Relaxed structures from a DFT study of Pd on Cu's site at the 1/2⟨110⟩ edge dislocation in Cu (Fm-3m)

They can include metastable forms and reference structures, such as a clean host or a free molecule. Learned potentials proposed many of the starting structures, and made any amorphous part.

The defect in the dipole's cell (Cu743Pd), relaxed in PBEsol with the first 502 atoms held:
744
Lattice="39.2928 0 0 0.0652 24.6673 2.1821 0 0 8.7284" pbc="T T T"
Cu 5.089 1.185 0.643
Cu 7.713 1.241 0.63
Cu 12.999 1.242 0.629
Cu 15.63 1.194 0.639
Cu 10.354 1.254 0.627
Cu 18.799 7.198 0.646
Cu 33.928 0.782 0.716
Cu 36.534 0.855 0.705
Cu 39.145 0.963 0.687
Cu 2.47 1.083 0.664
Cu 4.413 7.314 0.707
Cu 16.393 7.328 0.745
Cu 6.801 7.376 0.841
Cu 14.007 7.36 0.882
Cu 9.194 7.347 0.952
Cu 11.606 7.337 0.968
Cu 11.69 3.262 1.247
Cu 1.09 3.043 1.344
Cu 3.714 3.163 1.313
Cu 6.355 3.248 1.277
Cu 14.358 3.248 1.267
Cu 17.007 3.177 1.303
Cu 9.016 3.266 1.251
Cu 25.071 9.005 1.345
Cu 27.552 8.967 1.328
Cu 30.038 8.955 1.322
Cu 32.524 8.962 1.328
Cu 35.009 8.998 1.342
Cu 32.599 2.797 1.386
Cu 35.184 2.846 1.381
Cu 37.776 2.931 1.367
Cu 22.6 9.085 1.366
Cu 37.483 9.075 1.36
Cu 0.648 9.191 1.385
Cu 20.147 9.207 1.397
Cu 3.089 9.328 1.43
Cu 17.708 9.346 1.448
Cu 34.923 15.206 1.37
Cu 37.361 15.303 1.44
Cu 5.526 9.432 1.498
Cu 15.269 9.433 1.52
Cu 0.508 15.44 1.487
Cu 2.964 15.559 1.514
Cu 5.437 15.64 1.531
Cu 7.921 15.679 1.546
Cu 12.893 15.679 1.548
Cu 10.399 9.442 1.607
Cu 12.832 9.444 1.587
Cu 7.966 9.455 1.571
Cu 10.407 15.689 1.554
Cu 10.356 5.27 1.825
Cu 13.034 5.269 1.841
Cu 4.961 5.233 1.935
Cu 15.742 5.24 1.909
Cu 7.671 5.276 1.856
Cu 21.044 5.02 2.031
Cu 38.989 5.01 2.039
Cu 2.3 5.124 2.001
Cu 18.425 5.138 1.986
Cu 28.745 4.833 2.072
Cu 31.298 4.831 2.073
Cu 23.625 4.925 2.056
Cu 26.189 4.862 2.068
Cu 33.853 4.858 2.071
Cu 36.414 4.918 2.061
Cu 31.277 11.031 2.054
Cu 33.744 11.046 2.075
Cu 36.209 11.102 2.103
Cu 38.665 11.208 2.132
Cu 1.818 11.341 2.164
Cu 4.266 11.46 2.203
Cu 6.72 11.522 2.248
Cu 16.533 11.468 2.212
Cu 36.041 17.319 2.158
Cu 38.456 17.451 2.243
Cu 35.344 23.451 2.234
Cu 37.963 23.549 2.213
Cu 1.288 23.669 2.191
Cu 3.9 23.779 2.171
Cu 6.506 23.856 2.16
Cu 9.114 23.892 2.158
Cu 11.727 23.894 2.159
Cu 14.338 23.862 2.16
Cu 9.175 11.532 2.286
Cu 11.625 11.528 2.291
Cu 14.078 11.518 2.26
Cu 1.626 17.575 2.27
Cu 4.123 17.67 2.273
Cu 6.636 17.729 2.274
Cu 14.188 17.732 2.275
Cu 9.154 17.755 2.276
Cu 11.671 17.755 2.277
Cu 3.779 1.138 2.835
Cu 6.399 1.22 2.817
Cu 14.316 1.224 2.814
Cu 9.031 1.251 2.81
Cu 11.678 1.251 2.809
Cu 24.998 6.94 2.784
Cu 27.512 6.899 2.781
Cu 30.03 6.886 2.78
Cu 32.547 6.896 2.782
Cu 35.064 6.934 2.784
Cu 22.495 7.017 2.787
Cu 37.572 7.008 2.784
Cu 0.765 7.115 2.794
Cu 20.02 7.13 2.805
Cu 3.209 7.248 2.841
Cu 34.956 13.138 2.828
Cu 35.231 0.814 2.894
Cu 37.838 0.906 2.879
Cu 1.16 1.023 2.858
Cu 17.591 7.269 2.869
Cu 37.408 13.226 2.871
Cu 0.561 13.357 2.907
Cu 3.01 13.484 2.937
Cu 5.608 7.36 2.953
Cu 15.2 7.36 2.996
Cu 5.47 13.57 2.965
Cu 7.936 13.607 2.993
Cu 10.403 13.612 3.007
Cu 12.869 13.604 2.997
Cu 15.334 13.572 2.97
Cu 0.148 19.567 3.039
Cu 2.738 19.674 3.008
Cu 5.306 19.753 2.991
Cu 7.864 19.8 2.985
Cu 10.417 19.815 2.985
Cu 12.971 19.803 2.987
Cu 12.81 7.347 3.118
Cu 7.995 7.365 3.088
Cu 36.807 19.45 3.092
Cu 10.399 7.336 3.155
Cu 7.683 3.263 3.444
Cu 10.353 3.264 3.428
Cu 13.026 3.259 3.437
Cu 39.077 2.984 3.539
Cu 2.4 3.104 3.512
Cu 18.324 3.12 3.504
Cu 5.032 3.214 3.477
Cu 15.685 3.222 3.467
Cu 23.833 9.04 3.537
Cu 26.311 8.982 3.518
Cu 28.795 8.958 3.506
Cu 31.281 8.956 3.506
Cu 33.767 8.975 3.517
Cu 36.248 9.031 3.533
Cu 31.308 2.786 3.568
Cu 33.891 2.817 3.567
Cu 36.479 2.884 3.558
Cu 21.371 9.142 3.562
Cu 38.715 9.129 3.553
Cu 1.87 9.259 3.587
Cu 18.926 9.278 3.602
Cu 4.307 9.389 3.643
Cu 36.143 15.245 3.589
Cu 38.58 15.371 3.648
Cu 14.05 9.445 3.74
Cu 16.489 9.4 3.664
Cu 6.747 9.452 3.719
Cu 1.733 15.503 3.684
Cu 4.199 15.605 3.705
Cu 6.678 15.664 3.721
Cu 9.164 15.687 3.733
Cu 11.65 15.686 3.735
Cu 14.135 15.665 3.723
Cu 38.032 21.527 3.731
Cu 1.356 21.648 3.703
Cu 3.956 21.751 3.683
Cu 6.545 21.821 3.673
Cu 14.296 21.827 3.674
Cu 9.128 21.856 3.671
Cu 11.711 21.858 3.672
Cu 9.183 9.448 3.778
Cu 11.615 9.441 3.786
Cu 35.399 21.422 3.766
Cu 9.018 5.274 4.016
Cu 11.693 5.269 4.009
Cu 17.093 5.196 4.133
Cu 6.315 5.265 4.074
Cu 14.385 5.262 4.051
Cu 24.909 4.889 4.246
Cu 35.132 4.884 4.25
Cu 22.338 4.968 4.228
Cu 37.699 4.961 4.234
Cu 0.993 5.065 4.204
Cu 19.741 5.077 4.194
Cu 3.622 5.183 4.154
Cu 32.511 11.035 4.245
Cu 27.468 4.844 4.253
Cu 30.021 4.828 4.255
Cu 32.575 4.841 4.255
Cu 34.978 11.068 4.271
Cu 37.438 11.149 4.3
Cu 0.595 11.273 4.329
Cu 34.846 17.277 4.274
Cu 5.203 23.822 4.347
Cu 15.642 23.831 4.346
Cu 7.809 23.879 4.34
Cu 10.42 23.897 4.341
Cu 13.033 23.882 4.341
Cu 3.041 11.406 4.365
Cu 17.758 11.419 4.373
Cu 5.492 11.499 4.407
Cu 15.305 11.501 4.418
Cu 37.243 17.382 4.391
Cu 0.389 17.517 4.444
Cu 34.033 23.419 4.424
Cu 36.653 23.495 4.406
Cu 39.272 23.609 4.384
Cu 2.595 23.727 4.363
Cu 7.948 11.531 4.452
Cu 10.4 11.53 4.475
Cu 12.851 11.526 4.461
Cu 2.872 17.626 4.455
Cu 5.379 17.704 4.455
Cu 7.895 17.745 4.457
Cu 12.93 17.747 4.459
Cu 10.413 17.758 4.459
Cu 2.47 1.083 5.029
Cu 5.089 1.185 5.007
Cu 7.713 1.241 4.994
Cu 12.999 1.242 4.993
Cu 15.63 1.194 5.003
Cu 10.354 1.254 4.991
Cu 26.254 6.915 4.964
Cu 28.771 6.889 4.962
Cu 31.288 6.888 4.963
Cu 33.806 6.911 4.966
Cu 23.744 6.974 4.967
Cu 36.32 6.966 4.966
Cu 21.253 7.069 4.975
Cu 38.819 7.058 4.969
Cu 1.993 7.179 4.992
Cu 18.799 7.198 5.011
Cu 33.728 13.119 4.987
Cu 36.183 13.174 5.033
Cu 33.928 0.782 5.08
Cu 36.534 0.855 5.07
Cu 39.145 0.963 5.051
Cu 4.413 7.314 5.071
Cu 16.393 7.328 5.109
Cu 38.631 13.289 5.072
Cu 1.784 13.423 5.105
Cu 4.239 13.533 5.133
Cu 6.801 7.376 5.206
Cu 14.007 7.36 5.246
Cu 6.703 13.594 5.162
Cu 9.17 13.612 5.185
Cu 11.636 13.61 5.187
Cu 14.101 13.593 5.167
Cu 38.132 19.508 5.243
Cu 1.447 19.623 5.204
Cu 4.023 19.717 5.18
Cu 6.586 19.781 5.169
Cu 9.141 19.811 5.166
Cu 11.694 19.812 5.167
Cu 14.249 19.785 5.171
Cu 9.194 7.347 5.316
Cu 11.606 7.337 5.332
Cu 35.464 19.403 5.313
Cu 6.355 3.248 5.641
Cu 14.358 3.248 5.632
Cu 9.016 3.266 5.615
Cu 11.69 3.262 5.612
Cu 35.184 2.846 5.746
Cu 37.776 2.931 5.731
Cu 1.09 3.043 5.708
Cu 3.714 3.163 5.677
Cu 17.007 3.177 5.668
Cu 25.071 9.005 5.709
Cu 27.552 8.967 5.693
Cu 30.038 8.955 5.686
Cu 32.524 8.962 5.692
Cu 35.009 8.998 5.707
Cu 22.6 9.085 5.73
Cu 37.483 9.075 5.724
Cu 34.923 15.206 5.734
Cu 32.599 2.797 5.75
Cu 0.648 9.191 5.75
Cu 20.147 9.207 5.761
Cu 3.089 9.328 5.794
Cu 17.708 9.346 5.812
Cu 37.361 15.303 5.804
Cu 5.526 9.432 5.862
Cu 15.269 9.433 5.884
Cu 7.966 9.455 5.936
Cu 0.508 15.44 5.851
Cu 2.964 15.559 5.878
Cu 5.437 15.64 5.896
Cu 7.921 15.679 5.91
Cu 10.407 15.689 5.918
Cu 12.893 15.679 5.912
Cu 36.717 21.469 5.93
Cu 39.343 21.589 5.898
Cu 2.658 21.703 5.874
Cu 5.251 21.791 5.859
Cu 7.837 21.843 5.854
Cu 13.003 21.847 5.855
Cu 10.42 21.861 5.854
Cu 10.399 9.442 5.971
Cu 12.832 9.444 5.951
Cu 7.671 5.276 6.22
Cu 10.356 5.27 6.189
Cu 13.034 5.268 6.205
Cu 18.425 5.138 6.35
Cu 4.961 5.233 6.299
Cu 15.742 5.24 6.273
Cu 28.745 4.833 6.436
Cu 31.298 4.831 6.437
Cu 23.625 4.925 6.421
Cu 26.189 4.862 6.432
Cu 33.853 4.858 6.435
Cu 36.414 4.918 6.425
Cu 21.044 5.02 6.395
Cu 38.989 5.01 6.403
Cu 2.3 5.124 6.365
Cu 31.277 11.031 6.418
Cu 33.744 11.046 6.439
Cu 36.209 11.102 6.468
Cu 38.665 11.208 6.496
Cu 1.818 11.341 6.528
Cu 36.041 17.319 6.522
Cu 3.9 23.779 6.536
Cu 6.506 23.856 6.524
Cu 9.114 23.892 6.523
Cu 11.727 23.894 6.523
Cu 14.338 23.862 6.525
Cu 4.266 11.46 6.567
Cu 6.72 11.522 6.612
Cu 9.175 11.532 6.65
Cu 14.078 11.518 6.624
Cu 16.533 11.468 6.577
Cu 38.456 17.451 6.607
Cu 1.626 17.575 6.634
Cu 4.123 17.67 6.637
Cu 6.636 17.729 6.638
Cu 14.188 17.732 6.639
Cu 9.154 17.755 6.641
Cu 11.671 17.755 6.642
Cu 35.344 23.451 6.598
Cu 37.963 23.549 6.577
Cu 1.288 23.669 6.555
Cu 11.625 11.528 6.655
Cu 24.998 6.94 7.148
Cu 27.512 6.899 7.145
Cu 30.03 6.886 7.144
Cu 32.547 6.896 7.146
Cu 35.064 6.934 7.148
Cu 37.572 7.008 7.148
Cu 37.838 0.906 7.243
Cu 1.16 1.023 7.222
Cu 3.779 1.138 7.199
Cu 6.399 1.22 7.181
Cu 14.316 1.224 7.178
Cu 9.031 1.251 7.173
Cu 11.678 1.251 7.173
Cu 22.495 7.017 7.151
Cu 0.765 7.115 7.157
Cu 20.02 7.13 7.168
Cu 3.209 7.248 7.204
Cu 17.591 7.269 7.233
Cu 34.956 13.138 7.192
Cu 37.408 13.226 7.235
Cu 35.231 0.814 7.258
Cu 5.608 7.36 7.316
Cu 0.561 13.357 7.271
Cu 3.01 13.484 7.302
Cu 5.47 13.57 7.33
Cu 15.334 13.572 7.334
Cu 7.864 19.8 7.349
Cu 10.417 19.815 7.349
Cu 15.2 7.36 7.36
Cu 7.936 13.607 7.357
Cu 10.403 13.612 7.371
Cu 12.869 13.604 7.362
Cu 0.148 19.567 7.403
Cu 2.738 19.674 7.372
Cu 5.306 19.753 7.355
Cu 12.971 19.803 7.351
Cu 10.399 7.336 7.519
Cu 12.809 7.347 7.482
Cu 7.995 7.365 7.452
Cu 36.807 19.45 7.456
Cu 5.032 3.214 7.841
Cu 15.685 3.222 7.83
Cu 7.683 3.263 7.808
Cu 10.353 3.264 7.792
Cu 13.026 3.259 7.801
Cu 31.308 2.786 7.932
Cu 33.891 2.817 7.931
Cu 36.479 2.884 7.921
Cu 39.077 2.984 7.902
Cu 2.4 3.104 7.875
Cu 18.324 3.12 7.868
Cu 23.833 9.04 7.901
Cu 26.311 8.982 7.882
Cu 28.795 8.958 7.869
Cu 31.281 8.956 7.869
Cu 33.767 8.975 7.881
Cu 36.248 9.031 7.896
Cu 21.371 9.142 7.926
Cu 38.715 9.129 7.917
Cu 1.87 9.259 7.951
Cu 18.926 9.278 7.965
Cu 4.307 9.389 8.007
Cu 16.489 9.4 8.028
Cu 36.143 15.245 7.954
Cu 38.58 15.371 8.013
Cu 1.733 15.503 8.049
Cu 3.956 21.751 8.048
Cu 6.545 21.821 8.037
Cu 14.296 21.827 8.038
Cu 9.128 21.856 8.036
Cu 11.711 21.858 8.036
Cu 9.183 9.448 8.142
Cu 14.05 9.445 8.104
Cu 6.747 9.452 8.083
Cu 4.199 15.605 8.07
Cu 6.678 15.664 8.086
Cu 9.164 15.687 8.098
Cu 11.65 15.686 8.099
Cu 14.135 15.665 8.088
Cu 35.399 21.422 8.13
Cu 38.032 21.527 8.095
Cu 1.356 21.648 8.067
Cu 11.615 9.441 8.15
Cu 6.315 5.265 8.438
Cu 9.018 5.274 8.38
Cu 11.693 5.269 8.373
Cu 14.385 5.262 8.414
Cu 3.622 5.183 8.518
Cu 17.093 5.196 8.497
Cu 27.468 4.844 8.616
Cu 30.021 4.828 8.618
Cu 32.575 4.841 8.619
Cu 24.909 4.889 8.609
Cu 35.132 4.884 8.613
Cu 22.338 4.968 8.592
Cu 37.699 4.961 8.597
Cu 0.993 5.065 8.568
Cu 19.741 5.077 8.558
Cu 32.511 11.035 8.608
Cu 34.978 11.068 8.635
Cu 34.846 17.277 8.638
Cu 37.438 11.149 8.663
Cu 0.595 11.273 8.693
Cu 3.041 11.406 8.729
Cu 17.758 11.419 8.737
Cu 39.272 23.609 8.749
Cu 2.595 23.727 8.727
Cu 5.203 23.822 8.711
Cu 15.642 23.831 8.711
Cu 7.809 23.879 8.705
Cu 10.42 23.897 8.706
Cu 13.033 23.882 8.706
Cu 5.492 11.499 8.771
Cu 7.948 11.531 8.816
Cu 10.4 11.53 8.839
Cu 12.851 11.526 8.825
Cu 15.305 11.501 8.782
Cu 37.243 17.382 8.756
Cu 0.389 17.517 8.809
Cu 2.872 17.626 8.82
Cu 5.379 17.704 8.82
Cu 7.895 17.745 8.822
Cu 12.93 17.747 8.823
Cu 10.413 17.758 8.824
Cu 34.033 23.419 8.789
Cu 36.653 23.495 8.771
Cu 26.254 6.915 9.328
Cu 28.771 6.889 9.326
Cu 31.288 6.888 9.327
Cu 33.806 6.911 9.329
Cu 23.744 6.974 9.331
Cu 36.32 6.966 9.33
Cu 21.253 7.069 9.338
Cu 38.819 7.058 9.332
Cu 1.993 7.179 9.356
Cu 33.728 13.119 9.352
Cu 36.183 13.174 9.398
Cu 38.631 13.289 9.437
Cu 1.784 13.423 9.47
Cu 4.239 13.533 9.498
Cu 6.703 13.594 9.527
Cu 9.17 13.612 9.549
Cu 14.101 13.593 9.532
Cu 4.023 19.717 9.545
Cu 6.586 19.781 9.534
Cu 9.141 19.811 9.531
Cu 11.694 19.812 9.532
Cu 14.249 19.785 9.536
Cu 11.636 13.61 9.552
Cu 38.132 19.508 9.608
Cu 1.447 19.623 9.568
Cu 35.464 19.403 9.677
Cu 2.658 21.703 10.239
Cu 5.251 21.791 10.224
Cu 7.837 21.843 10.218
Cu 13.003 21.847 10.22
Cu 10.42 21.861 10.219
Cu 36.717 21.469 10.295
Cu 39.343 21.589 10.263
Cu 26.097 0.791 0.712
Cu 28.712 0.758 0.717
Cu 31.323 0.753 0.717
Cu 23.486 0.866 0.701
Cu 20.869 0.979 0.684
Cu 18.25 1.098 0.66
Cu 19.636 3.059 1.338
Cu 27.433 2.801 1.384
Cu 30.018 2.785 1.386
Cu 22.25 2.941 1.363
Cu 24.846 2.853 1.377
Cu 25.18 15.198 1.365
Cu 22.736 15.296 1.433
Cu 20.3 15.45 1.482
Cu 15.375 15.643 1.532
Cu 17.846 15.568 1.511
Cu 28.843 17.308 1.91
Cu 31.258 17.298 1.92
Cu 26.436 17.292 1.999
Cu 33.654 17.268 2.022
Cu 28.811 11.035 2.053
Cu 23.882 11.108 2.108
Cu 26.346 11.052 2.076
Cu 21.427 11.218 2.137
Cu 18.982 11.357 2.171
Cu 24.045 17.266 2.17
Cu 21.647 17.461 2.236
Cu 27.447 23.42 2.249
Cu 30.085 23.396 2.25
Cu 32.721 23.401 2.247
Cu 24.804 23.465 2.231
Cu 22.171 23.57 2.213
Cu 19.555 23.685 2.189
Cu 16.945 23.791 2.17
Cu 19.19 17.586 2.265
Cu 16.698 17.677 2.272
Cu 16.939 1.151 2.831
Cu 25.143 13.141 2.828
Cu 27.598 13.121 2.781
Cu 30.049 13.114 2.764
Cu 32.5 13.111 2.784
Cu 24.792 0.82 2.888
Cu 27.4 0.763 2.895
Cu 30.017 0.75 2.899
Cu 32.627 0.763 2.9
Cu 22.181 0.915 2.874
Cu 19.56 1.037 2.854
Cu 22.688 13.227 2.872
Cu 20.243 13.369 2.906
Cu 17.793 13.494 2.939
Cu 20.677 19.58 3.04
Cu 18.091 19.685 3.008
Cu 15.527 19.76 2.993
Cu 23.298 19.446 3.122
Cu 26.093 19.391 3.22
Cu 28.758 19.378 3.233
Cu 31.418 19.37 3.225
Cu 34.113 19.375 3.172
Cu 20.946 2.996 3.533
Cu 26.399 15.203 3.505
Cu 28.835 15.203 3.453
Cu 31.267 15.196 3.458
Cu 33.703 15.189 3.514
Cu 26.14 2.822 3.563
Cu 28.724 2.787 3.566
Cu 23.55 2.892 3.553
Cu 23.957 15.235 3.592
Cu 21.521 15.378 3.643
Cu 19.076 15.513 3.68
Cu 16.612 15.611 3.704
Cu 22.096 21.539 3.732
Cu 19.481 21.662 3.704
Cu 16.883 21.762 3.684
Cu 24.743 21.42 3.754
Cu 27.427 21.398 3.807
Cu 30.086 21.385 3.814
Cu 32.75 21.38 3.799
Cu 27.644 17.296 4.123
Cu 30.053 17.307 4.084
Cu 32.459 17.281 4.143
Cu 27.579 11.041 4.244
Cu 30.045 11.031 4.232
Cu 25.113 11.074 4.274
Cu 22.653 11.157 4.305
Cu 20.204 11.288 4.335
Cu 25.253 17.287 4.258
Cu 22.855 17.377 4.391
Cu 20.424 17.526 4.438
Cu 26.115 23.422 4.416
Cu 28.763 23.401 4.433
Cu 31.405 23.395 4.432
Cu 23.492 23.501 4.398
Cu 20.866 23.623 4.383
Cu 18.25 23.741 4.361
Cu 17.947 17.636 4.452
Cu 15.444 17.709 4.455
Cu 28.825 13.114 4.949
Cu 20.872 0.975 5.046
Cu 18.251 1.097 5.024
Cu 26.37 13.127 4.984
Cu 31.275 13.111 4.952
Cu 23.914 13.177 5.036
Cu 26.097 0.789 5.075
Cu 28.707 0.751 5.078
Cu 31.321 0.751 5.081
Cu 23.487 0.865 5.064
Cu 21.466 13.3 5.072
Cu 19.019 13.436 5.105
Cu 16.565 13.54 5.136
Cu 21.988 19.516 5.247
Cu 19.382 19.636 5.204
Cu 16.808 19.727 5.181
Cu 24.677 19.411 5.316
Cu 27.416 19.375 5.398
Cu 30.086 19.374 5.416
Cu 32.759 19.367 5.388
Cu 30.053 15.201 5.631
Cu 27.433 2.801 5.747
Cu 30.016 2.783 5.749
Cu 22.25 2.941 5.726
Cu 24.846 2.853 5.741
Cu 19.637 3.058 5.702
Cu 25.179 15.211 5.728
Cu 27.622 15.194 5.653
Cu 32.485 15.189 5.663
Cu 22.739 15.305 5.803
Cu 20.301 15.45 5.846
Cu 15.375 15.644 5.896
Cu 17.847 15.568 5.876
Cu 23.42 21.479 5.919
Cu 20.789 21.601 5.899
Cu 18.181 21.715 5.874
Cu 15.588 21.799 5.86
Cu 26.074 21.395 5.954
Cu 28.749 21.385 5.995
Cu 31.419 21.38 5.991
Cu 34.077 21.392 5.967
Cu 28.85 17.305 6.274
Cu 31.26 17.298 6.283
Cu 28.813 11.033 6.417
Cu 26.346 11.051 6.439
Cu 26.453 17.269 6.358
Cu 33.654 17.268 6.387
Cu 23.882 11.107 6.472
Cu 21.427 11.219 6.501
Cu 18.982 11.357 6.535
Cu 24.062 17.323 6.508
Cu 16.945 23.791 6.535
Cu 21.649 17.458 6.603
Cu 19.192 17.586 6.63
Cu 16.698 17.677 6.636
Cu 27.432 23.403 6.606
Cu 30.082 23.393 6.614
Cu 32.721 23.402 6.612
Cu 24.804 23.46 6.59
Cu 22.182 23.56 6.572
Cu 19.558 23.683 6.553
Cu 27.601 13.112 7.144
Cu 30.05 13.114 7.128
Cu 32.501 13.112 7.149
Cu 22.179 0.92 7.239
Cu 19.561 1.037 7.218
Cu 16.94 1.151 7.195
Cu 25.143 13.138 7.19
Cu 22.687 13.229 7.236
Cu 30.014 0.747 7.261
Cu 24.792 0.823 7.254
Cu 27.403 0.769 7.26
Cu 32.625 0.762 7.263
Cu 20.243 13.371 7.271
Cu 17.793 13.494 7.303
Cu 23.302 19.463 7.433
Cu 20.678 19.58 7.402
Cu 18.093 19.685 7.373
Cu 15.527 19.76 7.357
Cu 26.063 19.372 7.512
Cu 34.111 19.375 7.536
Cu 28.748 19.376 7.592
Cu 31.417 19.37 7.59
Cu 28.837 15.203 7.818
Cu 31.268 15.197 7.823
Cu 26.141 2.823 7.928
Cu 28.726 2.789 7.93
Cu 23.55 2.893 7.917
Cu 20.945 2.998 7.897
Cu 23.957 15.236 7.945
Cu 26.408 15.179 7.864
Cu 33.703 15.189 7.878
Cu 21.523 15.382 8.009
Cu 19.076 15.514 8.045
Cu 16.884 21.761 8.048
Cu 16.613 15.611 8.068
Cu 24.747 21.448 8.109
Cu 22.103 21.542 8.092
Cu 19.483 21.661 8.067
Cu 27.403 21.384 8.16
Cu 30.082 21.382 8.176
Cu 32.749 21.38 8.164
Cu 30.054 17.308 8.449
Cu 27.646 17.299 8.49
Cu 32.459 17.281 8.508
Cu 27.58 11.039 8.609
Cu 30.044 11.032 8.597
Cu 25.114 11.073 8.638
Cu 25.269 17.222 8.599
Cu 22.653 11.157 8.669
Cu 20.203 11.287 8.699
Cu 22.87 17.392 8.748
Cu 20.868 23.623 8.745
Cu 18.251 23.74 8.725
Cu 20.428 17.527 8.803
Cu 17.948 17.636 8.816
Cu 15.444 17.709 8.82
Cu 26.121 23.432 8.784
Cu 28.754 23.395 8.791
Cu 31.402 23.393 8.795
Cu 23.49 23.511 8.766
Cu 26.372 13.121 9.349
Cu 28.823 13.118 9.315
Cu 31.274 13.112 9.316
Cu 23.914 13.174 9.397
Cu 21.464 13.295 9.435
Cu 19.019 13.436 9.469
Cu 16.564 13.54 9.5
Cu 16.809 19.727 9.545
Cu 21.98 19.524 9.606
Cu 19.384 19.635 9.568
Pd 24.696 19.398 9.697
Cu 27.423 19.384 9.765
Cu 30.079 19.375 9.778
Cu 32.758 19.367 9.752
Cu 27.616 15.204 10.02
Cu 30.05 15.203 9.996
Cu 32.484 15.189 10.027
Cu 18.179 21.715 10.239
Cu 15.587 21.799 10.224
Cu 26.111 21.436 10.346
Cu 34.078 21.392 10.33
Cu 23.395 21.51 10.303
Cu 20.783 21.606 10.261
Cu 28.755 21.392 10.356
Cu 31.418 21.38 10.355
